Relaxed surfaces of SrAl2Sb2O7 (R32)

Miller indices refer to the conventional cell with roughly a = 5.4 Å, c = 23.8 Å. A slab's termination, or an adsorbate's site, needn't be the most stable one. Unless it was free, the lattice is the bulk crystal's, which may come from another functional.

A (0001) slab (8 Al, 28 O, 8 Sb and 4 Sr atoms), relaxed in r2SCAN:
48
Lattice="5.3602 0 0 0 9.2842 0 0 0 30.9701" pbc="T T F"
Sr 0.303 9.101 8.549
O 1.428 6.685 8.962
O 4.924 4.385 9.111
O 1.453 2.13 9.246
O 4.193 7.258 9.164
O 4.234 1.543 9.427
Al 5.337 5.98 9.645
O 2.146 8.995 10.056
Al 2.691 1.358 10.209
Sb 0.006 2.933 10.283
Sb 2.663 7.157 10.385
O 0.115 6.061 11.389
O 2.792 1.823 11.85
Sb 5.332 0.022 12.88
Sb 2.607 4.459 12.881
Al 5.346 6.106 13.117
Al 2.703 1.506 13.544
O 4.7 7.647 13.694
O 4.308 4.836 13.788
O 1.663 0.117 13.867
O 1.578 5.843 13.856
O 4.341 1.172 14.123
O 2.111 3.045 14.177
Sr 2.664 7.592 15.391
Sr 5.344 3.239 15.579
O 1.661 0.375 16.847
O 4.792 7.786 16.793
O 4.343 1.431 17.103
O 4.258 4.988 17.114
O 1.628 5.996 17.182
O 2.019 3.184 17.276
Al 0.023 0.041 17.426
Al 2.666 4.725 17.853
Sb 2.652 1.525 18.09
Sb 5.287 6.373 18.089
O 0.112 9.009 19.12
O 2.795 4.77 19.581
Sb 5.343 3.675 20.585
Sb 2.686 7.899 20.687
Al 0.011 0.189 20.761
O 4.827 1.836 20.914
Al 2.657 4.851 21.325
O 1.554 0.004 21.543
O 4.133 8.701 21.724
O 1.513 3.574 21.806
O 2.244 6.446 21.859
O 4.108 4.147 22.008
Sr 2.983 1.73 22.421

A (0001) slab (4 Al, 14 O, 4 Sb and 2 Sr atoms), relaxed in r2SCAN with the first 10 atoms held:
24
Lattice="5.3602 0 0 -2.6801 4.6421 0 0 0 29.3996" pbc="T T F"
Sb 0 0 12.87
Al 2.68 1.547 13.313
O 1.642 0.248 13.915
O 4.324 1.298 13.915
O 2.074 3.096 13.915
Sr 0 3.095 15.485
O 1.644 0.249 17.056
O 4.323 1.299 17.056
O 2.074 3.094 17.056
Al 0 0 17.657
Sr 0 0 8.219
O -1.076 1.898 9.24
O 1.574 2.761 9.24
O -0.498 4.625 9.24
Al 2.68 1.547 9.894
Sb 0 3.095 10.471
O 2.68 1.547 11.583
Sb 2.68 1.547 18.133
O 0 0 19.362
Sb 0 3.095 20.913
Al 0 0 21.107
O -0.668 1.508 21.677
O 1.708 3.31 21.677
O -1.04 4.466 21.677

A (0001) slab (4 Al, 14 O, 4 Sb and 2 Sr atoms), relaxed in r2SCAN with the first 10 atoms held:
24
Lattice="5.3602 0 0 -2.6801 4.6421 0 0 0 29.3996" pbc="T T F"
Sb 0 0 12.87
Al 2.68 1.547 13.313
O 1.642 0.248 13.915
O 4.324 1.298 13.915
O 2.074 3.096 13.915
Sr 0 3.095 15.485
O 1.644 0.249 17.056
O 4.323 1.299 17.056
O 2.074 3.094 17.056
Al 0 0 17.657
Sr 0 0 8.059
O -1.059 1.857 9.239
O 1.601 2.796 9.239
O -0.542 4.631 9.239
Al 2.68 1.547 9.883
Sb 0 3.095 10.407
O 2.68 1.547 11.578
Sb 2.68 1.547 18.136
O 0 0 19.36
Sb 0 3.095 20.903
Al 0 0 21.106
O -0.67 1.51 21.67
O 1.708 3.307 21.67
O -1.038 4.467 21.67

A (11-20) slab (8 Al, 28 O, 8 Sb and 4 Sr atoms), relaxed in r2SCAN with the first 18 atoms held:
48
Lattice="8.3776 0 0 -3.4296 8.6275 0 0 0 26.119" pbc="T T F"
O 4.189 0 11.416
Al 5.788 0.636 11.416
Sb 1.859 2.404 11.416
Sr -1.715 4.314 11.416
Sb 3.089 6.223 11.416
Al -0.84 7.992 11.416
O 6.255 1.089 13.06
O 0.796 2.249 13.059
O 4.152 6.379 13.059
O -1.307 7.538 13.06
O 5.204 3.733 13.49
O -0.256 4.895 13.49
Sr 0 0 14.096
Sb 4.804 1.91 14.096
Al 0.875 3.678 14.096
O 2.474 4.314 14.096
Al 4.073 4.949 14.096
Sb 0.144 6.718 14.096
O -0.155 2.308 8.16
O 5.355 3.702 8.185
O -0.407 4.925 8.185
O 5.103 6.32 8.16
Sb 6.215 2.055 8.307
Sb -1.267 6.573 8.307
O 2.474 4.314 8.485
Al 0.803 3.794 8.72
Al 4.145 4.833 8.72
Sr 0 0 9.097
O 6.154 1.979 10.298
O -1.206 6.649 10.298
O 0.535 3.467 10.466
O 4.413 5.16 10.466
O 1.43 0.587 10.854
O 3.518 8.04 10.854
O 0.287 3.134 15.708
O 4.661 5.494 15.708
O 5.722 2.059 15.771
O -0.774 6.569 15.771
O 1.457 0.596 16.163
O 3.491 8.031 16.163
Sr -1.715 4.314 16.296
Al 5.834 0.655 16.874
Al -0.886 7.972 16.874
O 4.189 0 17.171
Sb 0.67 1.99 17.302
Sb 4.278 6.637 17.302
O 7.185 1.521 17.777
O -2.237 7.106 17.777

A (10-14) slab (6 Al, 21 O, 6 Sb and 3 Sr atoms), relaxed in r2SCAN with the first 12 atoms held:
36
Lattice="5.3602 0 0 0 9.9457 0 0 0 27.9812" pbc="T T F"
O 4.324 8.224 12.741
Al 2.68 7.599 12.92
O 4.754 2.509 13.014
Sb 0 4.289 13.574
O 1.642 8.878 13.562
Sr 2.68 1.279 13.991
O 2.68 6.252 13.991
O 1.642 3.626 14.419
Sb 0 8.214 14.407
O 4.754 0.049 14.967
Al 2.68 4.905 15.061
O 4.324 4.279 15.241
O 3.455 3.41 9.326
O 0.905 5.656 9.281
Al 4.836 4.589 9.61
Sb 2.905 1.573 9.764
O 3.82 6.012 9.855
Sr 5.158 8.004 10.454
O 4.571 0.863 10.569
O 0.332 3.563 10.69
Sb 2.184 5.343 10.734
O 1.939 7.284 11.348
O 1.91 1.541 11.507
Al 0.194 2.042 11.467
Al 0.194 0.516 16.514
O 1.91 1.016 16.475
O 1.939 5.219 16.634
Sb 2.184 7.161 17.248
O 0.332 8.94 17.291
O 4.571 1.695 17.412
Sr 5.158 4.499 17.527
O 3.82 6.492 18.126
Sb 2.905 0.984 18.217
Al 4.836 7.915 18.372
O 0.905 6.848 18.7
O 3.455 9.094 18.655

A (10-11) slab (12 Al, 42 O, 12 Sb and 6 Sr atoms), relaxed in r2SCAN with the first 30 atoms held:
72
Lattice="5.3602 0 0 0 15.8747 0 0 0 29.0591" pbc="T T F"
O 4.754 2.446 11.948
O 2.074 10.383 11.948
Sr 2.68 0.905 12.253
Sr 0 8.842 12.253
O 2.074 7.302 12.558
O 4.754 15.239 12.558
Sb 0 3.772 13.261
Sb 2.68 11.709 13.261
O 1.642 2.795 13.708
O 4.323 10.733 13.708
Al 2.68 7.014 14.194
Al 0 14.951 14.194
O 4.324 7.652 14.321
O 1.644 15.59 14.321
O 2.68 5.326 14.53
O 0 13.263 14.53
O 4.324 3 14.738
O 1.644 10.937 14.738
Al 2.68 3.638 14.865
Al 0 11.576 14.865
O 1.642 7.857 15.351
O 4.323 15.794 15.351
Sb 0 6.88 15.798
Sb 2.68 14.818 15.798
O 2.074 3.35 16.501
O 4.754 11.288 16.501
Sr 0 1.81 16.806
Sr 2.68 9.747 16.806
O 2.074 0.269 17.111
O 4.754 8.207 17.111
O 2.106 14.792 8.07
Sr 5.251 15.478 8.181
O 4.942 7.249 8.474
Sb 5.04 9.213 8.494
Sb 2.972 3.303 8.774
O 4.315 1.868 9.151
Al 2.505 13.889 9.497
O 4.544 4.34 9.648
O 1.266 9.322 9.581
Al 5.281 6.114 9.708
O 2.268 12.182 9.721
O 1.628 5.715 9.931
O 4.207 14.317 9.91
O 1.715 2.631 10.147
O 4.004 9.738 10.076
Al 2.409 10.509 10.195
Al 5.322 2.795 10.294
O 1.519 14.761 10.782
O 4.417 6.634 11.147
Sb 5.329 13.728 11.398
Sb 2.727 5.72 11.568
Sb 2.727 4.932 17.491
Sb 5.329 12.799 17.661
O 4.417 4.019 17.912
O 1.519 11.766 18.277
Al 5.322 7.857 18.765
Al 2.409 0.144 18.864
O 1.715 8.021 18.912
O 4.004 0.915 18.983
O 1.628 4.937 19.128
O 4.207 12.21 19.149
O 2.268 14.345 19.338
Al 5.281 4.538 19.351
O 4.544 6.312 19.412
O 1.266 1.33 19.478
Al 2.505 12.637 19.562
O 4.315 8.785 19.909
Sb 2.972 7.349 20.286
Sb 5.04 1.439 20.565
O 4.942 3.404 20.585
Sr 5.251 11.049 20.878
O 2.106 11.735 20.989
